Relaxed surfaces of LaPt2Al2 (P4/nmm)

Miller indices refer to the conventional cell with roughly a = 4.4 Å, c = 10.1 Å. A slab's termination, or an adsorbate's site, needn't be the most stable one. Unless it was free, the lattice is the bulk crystal's, which may come from another functional.

A (112) slab (16 Al, 8 La and 16 Pt atoms), relaxed in r2SCAN:
40
Lattice="6.1666 0 0 0 11.9671 0 0 0 24.8979" pbc="T T F"
Al 0 0.185 7.875
Pt 0 6.395 8.218
La 3.083 1.305 8.475
Al 1.437 4.354 8.478
Al 4.729 4.354 8.478
La 3.083 7.591 8.533
Pt 1.605 10.499 8.658
Pt 4.561 10.499 8.658
Pt 0 2.393 8.955
Al 0 8.696 9.203
Pt 3.083 4.801 10.292
Al 3.083 10.727 10.631
Al 1.514 2.829 11.011
Al 4.653 2.829 11.011
La 0 5.87 11.076
Pt 1.554 8.787 11.189
Pt 4.613 8.787 11.189
La 0 11.798 11.206
Al 3.083 6.869 11.747
Pt 3.083 0.966 11.816
Pt 0 3.057 13.082
Al 0 9.121 13.151
La 3.083 4.192 13.692
Pt 1.529 7.203 13.709
Pt 4.637 7.203 13.709
La 3.083 10.12 13.822
Al 1.57 1.194 13.887
Al 4.597 1.194 13.887
Al 0 5.263 14.267
Pt 0 11.189 14.606
Al 3.083 7.294 15.695
Pt 3.083 1.63 15.942
Pt 1.478 5.491 16.24
Pt 4.689 5.491 16.24
La 0 2.718 16.423
La 0 8.399 16.365
Al 1.646 11.636 16.42
Al 4.521 11.636 16.42
Pt 3.083 9.595 16.68
Al 3.083 3.838 17.023

A (103) slab (16 Al, 8 La and 16 Pt atoms), relaxed in r2SCAN:
40
Lattice="4.3605 0 0 0 16.6225 0 0 0 25.0563" pbc="T T F"
Al 1.09 7.235 8.056
Al 3.27 13.254 8.111
Pt 3.27 15.752 8.104
Pt 1.09 4.775 8.373
La 1.09 10.52 8.549
La 3.27 2.42 8.56
Al 1.09 16.517 8.743
Pt 3.27 8.215 8.822
Pt 1.09 13.94 9.041
Al 3.27 5.712 9.236
Pt 3.27 12.216 10.391
Pt 1.09 1.484 10.745
Al 1.09 3.992 10.682
Al 3.27 9.718 10.843
La 3.27 15.648 11.054
La 1.09 7.292 11.431
Al 1.09 13.075 11.363
Pt 3.27 4.889 11.663
Pt 1.09 10.559 11.792
Al 3.27 2.299 11.899
Al 1.09 0.597 13.157
Pt 3.27 8.96 13.264
Pt 1.09 14.629 13.394
La 3.27 12.227 13.626
Al 3.27 6.444 13.693
La 1.09 3.87 14.003
Al 1.09 9.801 14.213
Pt 3.27 1.412 14.312
Al 3.27 15.527 14.374
Pt 1.09 7.303 14.665
Al 1.09 13.806 15.821
Pt 3.27 5.578 16.015
Pt 1.09 11.304 16.234
Al 3.27 3.001 16.314
La 1.09 0.477 16.496
La 3.27 8.999 16.507
Pt 3.27 14.743 16.683
Al 1.09 6.265 16.945
Pt 1.09 3.767 16.953
Al 3.27 12.284 17.001

A (100) slab (12 Al, 6 La and 12 Pt atoms), relaxed in r2SCAN:
30
Lattice="4.3605 0 0 0 10.256 0 0 0 26.5412" pbc="T T F"
Al 3.27 1.146 7.675
Al 1.09 4.946 7.906
Pt 3.27 3.675 7.959
La 3.27 7.952 7.977
Pt 1.09 0.044 8.065
Pt 1.09 6.515 9.843
La 1.09 2.481 9.955
Al 3.27 5.141 10.01
Al 1.09 8.995 10.144
Pt 3.27 10.212 10.095
Al 1.09 5.145 12.06
Pt 1.09 0.068 12.237
Al 3.27 1.332 12.215
Pt 3.27 3.848 12.213
La 3.27 7.645 12.227
La 1.09 2.611 14.314
Pt 1.09 6.408 14.328
Al 1.09 8.924 14.326
Pt 3.27 10.188 14.304
Al 3.27 5.111 14.481
Pt 1.09 0.044 16.447
Al 3.27 1.261 16.398
Al 1.09 5.115 16.531
La 3.27 7.775 16.586
Pt 3.27 3.741 16.698
Pt 3.27 10.212 18.476
La 1.09 2.304 18.564
Al 3.27 5.31 18.635
Pt 1.09 6.581 18.582
Al 1.09 9.11 18.866

A (101) slab (12 Al, 6 La and 12 Pt atoms), relaxed in r2SCAN:
30
Lattice="4.3605 0 0 0 11.1444 0 0 0 27.6798" pbc="T T F"
La 1.09 6.834 8.161
Al 1.09 3.484 8.999
Pt 3.27 8.93 9.093
Pt 3.27 4.747 9.247
Al 1.09 10.149 9.173
Pt 1.09 1.311 10.304
Al 3.27 6.905 10.499
Al 3.27 2.582 10.684
Pt 1.09 8.061 10.921
La 3.27 10.487 11.739
La 1.09 4.9 11.917
Al 1.09 1.693 12.849
Pt 3.27 7.345 12.931
Pt 3.27 2.924 13.254
Al 1.09 8.541 13.379
Al 3.27 5.217 14.3
Pt 1.09 10.834 14.426
Pt 1.09 6.413 14.749
Al 3.27 0.921 14.831
La 3.27 8.859 15.763
La 1.09 3.271 15.941
Pt 3.27 5.697 16.759
Al 1.09 0.032 16.996
Al 1.09 6.853 17.181
Pt 3.27 1.303 17.376
Pt 1.09 9.012 18.433
Al 3.27 3.609 18.506
Pt 1.09 4.828 18.587
Al 3.27 10.274 18.681
La 3.27 6.925 19.519

A (001) slab (8 Al, 4 La and 8 Pt atoms), relaxed in r2SCAN with the first 10 atoms held:
20
Lattice="4.3605 0 0 0 4.3605 0 0 0 34.8592" pbc="T T F"
Pt 3.27 3.27 12.874
Al 3.27 1.09 14.221
Al 1.09 3.27 14.221
Pt 1.09 1.09 15.568
La 3.27 3.27 16.783
Al 1.09 1.09 18.076
Pt 3.27 1.09 19.349
Pt 1.09 3.27 19.349
Al 3.27 3.27 20.622
La 1.09 1.09 21.915
Al 1.09 1.09 7.956
Pt 3.27 1.09 9.102
Pt 1.09 3.27 9.102
Al 3.27 3.27 10.328
La 1.09 1.09 11.618
Pt 3.27 3.27 23.154
Al 3.27 1.09 24.488
Al 1.09 3.27 24.488
Pt 1.09 1.09 25.871
La 3.27 3.27 26.86

A (201) slab (20 Al, 10 La and 20 Pt atoms), relaxed in r2SCAN:
50
Lattice="4.3605 0 0 0 20.9703 0 0 0 26.3029" pbc="T T F"
Al 1.09 4.386 8.134
Pt 3.27 5.668 8.355
Al 3.27 8.266 8.497
La 1.09 17.503 8.597
Al 1.09 20.957 8.958
Pt 1.09 9.243 9.107
Pt 3.27 19.761 9.131
La 3.27 11.656 9.49
Pt 1.09 2.475 9.728
Al 1.09 14.432 9.945
Al 3.27 3.82 10.009
Pt 3.27 15.675 10.058
La 1.09 6.511 10.49
Al 3.27 18.037 10.886
Pt 3.27 8.971 11.091
Pt 1.09 19.264 11.077
Al 1.09 10.178 11.383
La 3.27 0.82 11.463
Pt 1.09 12.651 11.69
Al 1.09 3.454 12.091
Al 3.27 13.942 12.107
Pt 3.27 4.721 12.383
La 1.09 16.367 12.631
Al 3.27 7.18 12.889
Pt 1.09 8.411 13.128
Pt 3.27 18.964 13.175
Al 1.09 20.196 13.414
La 3.27 11.008 13.672
Pt 1.09 1.684 13.92
Al 3.27 2.951 14.212
Al 1.09 13.433 14.196
Pt 3.27 14.725 14.613
La 1.09 5.585 14.84
Al 3.27 17.197 14.92
Pt 3.27 8.111 15.226
Pt 1.09 18.404 15.212
Al 1.09 9.338 15.417
La 3.27 20.864 15.813
Pt 1.09 11.7 16.245
Al 1.09 2.585 16.294
Al 3.27 12.943 16.357
Pt 3.27 3.93 16.575
La 1.09 15.719 16.813
Pt 1.09 7.614 17.171
Pt 3.27 18.132 17.196
Al 3.27 6.418 17.345
La 3.27 9.872 17.706
Al 1.09 19.109 17.806
Pt 1.09 0.737 17.948
Al 3.27 2.019 18.169

A (104) slab (20 Al, 10 La and 20 Pt atoms), relaxed in r2SCAN with the first 15 atoms held:
50
Lattice="4.3605 0 0 0 20.2338 0 0 0 26.7474" pbc="T T F"
Pt 1.09 13.693 12.24
Pt 1.09 6.138 12.297
Al 1.09 8.663 12.289
La 3.27 11.197 12.298
Al 1.09 16.255 12.297
Al 3.27 1.734 13.41
Pt 3.27 4.259 13.402
Al 3.27 14.376 13.402
La 1.09 19.433 13.401
Pt 3.27 16.938 13.458
Pt 1.09 2.379 14.507
Al 1.09 4.904 14.499
La 3.27 7.439 14.508
Pt 1.09 9.934 14.451
Al 1.09 12.496 14.507
Pt 1.09 0.808 8.009
Al 1.09 3.328 8.05
La 3.27 18.721 8.057
Al 3.27 1.656 8.937
Pt 3.27 4.207 8.968
La 1.09 6.528 9.025
Al 3.27 9.219 9.054
Pt 3.27 11.689 9.358
Pt 1.09 17.396 9.985
Pt 1.09 9.77 10.07
Al 1.09 12.359 10.088
La 3.27 14.927 10.149
Al 1.09 19.923 10.169
Pt 3.27 0.413 11.225
Al 3.27 5.411 11.191
Pt 3.27 7.929 11.209
Al 3.27 18.062 11.177
La 1.09 2.906 11.318
Pt 3.27 0.565 15.63
Al 3.27 10.656 15.563
La 1.09 15.695 15.64
Al 3.27 18.272 15.606
Pt 3.27 13.169 15.7
Al 1.09 1.155 16.702
La 3.27 3.846 16.666
Pt 1.09 6.198 16.724
Pt 1.09 18.928 16.652
Al 1.09 8.773 16.792
Al 3.27 7.058 17.716
Pt 3.27 9.556 17.742
La 1.09 12.003 17.789
Al 3.27 14.536 17.832
Pt 3.27 17.095 17.794
Pt 1.09 15.193 18.58
Al 1.09 17.669 18.761
